Relaxed structures from a DFT study of IrI adsorbed on Al/Ir-terminated IrAl(110)

They can include metastable forms and reference structures, such as a clean host or a free molecule. Learned potentials proposed many of the starting structures, and made any amorphous part.

A slab (Al32IIr33), relaxed in rev-vdW-DF2 with the first 32 atoms held:
66
Lattice="10.4141 0 0 -3.4714 9.8185 0 0 0 22.5" pbc="T T F"
Ir 0.868 1.227 6
Al 3.471 1.227 6
Ir 6.075 1.227 6
Al 8.678 1.227 6
Al 0 3.682 6
Ir 2.603 3.682 6
Al 5.207 3.682 6
Ir 7.81 3.682 6
Ir -0.868 6.136 6
Al 1.736 6.136 6
Ir 4.339 6.136 6
Al 6.943 6.136 6
Al -1.736 8.591 6
Ir 0.868 8.591 6
Al 3.471 8.591 6
Ir 6.075 8.591 6
Al 0 0 8.126
Ir 2.603 0 8.126
Al 5.207 0 8.126
Ir 7.81 0 8.126
Ir -0.868 2.455 8.126
Al 1.736 2.455 8.126
Ir 4.339 2.455 8.126
Al 6.943 2.455 8.126
Al -1.736 4.909 8.126
Ir 0.868 4.909 8.126
Al 3.471 4.909 8.126
Ir 6.075 4.909 8.126
Ir -2.603 7.364 8.126
Al 0 7.364 8.126
Ir 2.603 7.364 8.126
Al 5.207 7.364 8.126
Ir 0.866 1.232 10.195
Ir 6.074 1.228 10.195
Al 3.478 1.25 10.246
Ir 2.584 3.696 10.196
Al 5.187 3.668 10.246
Ir 7.807 3.679 10.197
Ir 4.334 6.136 10.195
Ir -0.895 6.156 10.223
Ir 0.869 8.595 10.197
Ir 6.109 8.567 10.221
Al 8.675 1.215 10.254
Al 0.002 3.691 10.308
Al 1.728 6.132 10.308
Al 6.935 6.126 10.304
Al -1.729 8.601 10.304
Al 3.482 8.598 10.254
Ir 2.634 0.104 12.257
Ir 9.518 2.386 12.27
Ir 4.324 2.465 12.276
Ir 5.987 4.846 12.257
Ir 0.842 4.927 12.345
Ir 2.659 7.413 12.27
Ir 4.355 9.807 12.267
Ir 7.8 7.37 12.376
Al 0.014 0.004 12.466
Al 1.719 2.521 12.518
Al 8.541 4.723 12.471
Al 3.403 4.902 12.518
Al 5.207 7.349 12.466
Al 0.129 7.555 12.47
Al 5.249 0.056 12.552
Al 6.904 2.397 12.552
Ir -0.815 6.099 14.052
I 7.606 7.511 15.127

A slab (Al32IIr33), relaxed in rev-vdW-DF2 with the first 32 atoms held:
66
Lattice="10.4141 0 0 -3.4714 9.8185 0 0 0 22.5" pbc="T T F"
Ir 0.868 1.227 6
Al 3.471 1.227 6
Ir 6.075 1.227 6
Al 8.678 1.227 6
Al 0 3.682 6
Ir 2.603 3.682 6
Al 5.207 3.682 6
Ir 7.81 3.682 6
Ir -0.868 6.136 6
Al 1.736 6.136 6
Ir 4.339 6.136 6
Al 6.943 6.136 6
Al -1.736 8.591 6
Ir 0.868 8.591 6
Al 3.471 8.591 6
Ir 6.075 8.591 6
Al 0 0 8.126
Ir 2.603 0 8.126
Al 5.207 0 8.126
Ir 7.81 0 8.126
Ir -0.868 2.455 8.126
Al 1.736 2.455 8.126
Ir 4.339 2.455 8.126
Al 6.943 2.455 8.126
Al -1.736 4.909 8.126
Ir 0.868 4.909 8.126
Al 3.471 4.909 8.126
Ir 6.075 4.909 8.126
Ir -2.603 7.364 8.126
Al 0 7.364 8.126
Ir 2.603 7.364 8.126
Al 5.207 7.364 8.126
Ir 0.875 1.197 10.188
Ir 6.063 1.243 10.203
Al 8.663 1.219 10.238
Ir 2.604 3.68 10.203
Ir 7.815 3.686 10.193
Ir -0.846 6.129 10.211
Ir 4.338 6.134 10.203
Al 6.955 6.141 10.243
Ir 0.842 8.601 10.217
Ir 6.081 8.587 10.197
Al 3.484 1.23 10.296
Al 0.001 3.7 10.306
Al 5.216 3.695 10.301
Al 1.737 6.135 10.303
Al -1.731 8.578 10.302
Al 3.472 8.6 10.266
Ir 9.468 2.392 12.249
Ir 7.826 0.015 12.273
Al 1.562 2.328 12.305
Ir 4.376 2.469 12.304
Ir 6.157 4.971 12.273
Ir 7.804 7.325 12.277
Ir 2.626 7.41 12.274
Ir 0.917 4.924 12.357
Ir -0.781 9.798 12.372
Al 5.269 0.027 12.484
Al 6.913 2.477 12.52
Al -1.667 4.889 12.514
Al 0.009 7.326 12.507
Al 6.94 9.755 12.498
Al 3.633 5.072 12.573
Al 5.222 7.408 12.553
Ir 2.551 3.496 14.025
I 2.72 0.995 14.992

A slab (Al32IIr33), relaxed in rev-vdW-DF2 with the first 32 atoms held:
66
Lattice="10.4141 0 0 -3.4714 9.8185 0 0 0 22.5" pbc="T T F"
Ir 0.868 1.227 6
Al 3.471 1.227 6
Ir 6.075 1.227 6
Al 8.678 1.227 6
Al 0 3.682 6
Ir 2.603 3.682 6
Al 5.207 3.682 6
Ir 7.81 3.682 6
Ir -0.868 6.136 6
Al 1.736 6.136 6
Ir 4.339 6.136 6
Al 6.943 6.136 6
Al -1.736 8.591 6
Ir 0.868 8.591 6
Al 3.471 8.591 6
Ir 6.075 8.591 6
Al 0 0 8.126
Ir 2.603 0 8.126
Al 5.207 0 8.126
Ir 7.81 0 8.126
Ir -0.868 2.455 8.126
Al 1.736 2.455 8.126
Ir 4.339 2.455 8.126
Al 6.943 2.455 8.126
Al -1.736 4.909 8.126
Ir 0.868 4.909 8.126
Al 3.471 4.909 8.126
Ir 6.075 4.909 8.126
Ir -2.603 7.364 8.126
Al 0 7.364 8.126
Ir 2.603 7.364 8.126
Al 5.207 7.364 8.126
Ir 0.886 1.206 10.217
Ir 6.073 1.227 10.202
Ir 2.623 3.676 10.203
Ir 7.809 3.68 10.203
Ir -0.874 6.14 10.197
Al 1.733 6.118 10.237
Ir 4.342 6.142 10.193
Al 6.943 6.15 10.243
Ir 0.837 8.587 10.188
Ir 6.061 8.609 10.211
Al 3.47 1.24 10.296
Al 8.677 1.228 10.303
Al 0.009 3.685 10.265
Al 5.216 3.694 10.301
Al -1.749 8.591 10.302
Al 3.489 8.597 10.306
Ir 2.572 7.268 12.249
Ir -0.831 2.49 12.274
Ir 4.342 2.493 12.304
Ir 0.877 4.928 12.272
Ir 6.106 5.006 12.272
Ir 7.777 7.345 12.277
Al 1.675 9.611 12.305
Ir 2.557 0.073 12.372
Ir 7.808 0.051 12.357
Al 1.742 2.521 12.484
Al 3.503 4.886 12.52
Al -0.059 7.338 12.499
Al 5.166 7.421 12.514
Al 6.905 9.814 12.506
Al 7.044 2.662 12.573
Al -1.699 4.938 12.554
Ir 5.921 1.115 14.024
I 3.506 0.441 14.992

A slab (Al32IIr33), relaxed in rev-vdW-DF2 with the first 32 atoms held:
66
Lattice="10.4141 0 0 -3.4714 9.8185 0 0 0 22.5" pbc="T T F"
Ir 0.868 1.227 6
Al 3.471 1.227 6
Ir 6.075 1.227 6
Al 8.678 1.227 6
Al 0 3.682 6
Ir 2.603 3.682 6
Al 5.207 3.682 6
Ir 7.81 3.682 6
Ir -0.868 6.136 6
Al 1.736 6.136 6
Ir 4.339 6.136 6
Al 6.943 6.136 6
Al -1.736 8.591 6
Ir 0.868 8.591 6
Al 3.471 8.591 6
Ir 6.075 8.591 6
Al 0 0 8.126
Ir 2.603 0 8.126
Al 5.207 0 8.126
Ir 7.81 0 8.126
Ir -0.868 2.455 8.126
Al 1.736 2.455 8.126
Ir 4.339 2.455 8.126
Al 6.943 2.455 8.126
Al -1.736 4.909 8.126
Ir 0.868 4.909 8.126
Al 3.471 4.909 8.126
Ir 6.075 4.909 8.126
Ir -2.603 7.364 8.126
Al 0 7.364 8.126
Ir 2.603 7.364 8.126
Al 5.207 7.364 8.126
Al 3.449 1.218 10.245
Ir 6.068 1.217 10.193
Ir 0.833 1.252 10.21
Ir 2.604 3.682 10.198
Ir 7.811 3.682 10.212
Ir -0.861 6.147 10.193
Al 1.758 6.146 10.245
Ir 4.374 6.112 10.21
Al -1.734 8.615 10.245
Ir 0.868 8.591 10.196
Al 3.47 8.567 10.245
Ir 6.075 8.591 10.198
Al 8.671 1.228 10.308
Al -0.003 3.689 10.308
Al 5.21 3.675 10.309
Al 6.95 6.136 10.309
Ir 2.58 0.017 12.269
Ir 4.249 2.388 12.263
Ir 9.499 2.488 12.341
Ir 6.123 4.875 12.342
Ir 0.959 4.975 12.264
Ir 2.628 7.346 12.269
Ir -2.571 7.471 12.263
Ir 4.308 9.71 12.264
Al 10.383 0.067 12.507
Al 6.753 2.185 12.496
Al 1.662 2.462 12.507
Al 3.546 4.901 12.507
Al -1.545 5.178 12.497
Al 5.239 7.296 12.507
Al 0.054 7.439 12.561
Al 1.683 9.742 12.561
Ir 7.811 3.681 13.981
I 7.811 3.684 16.495
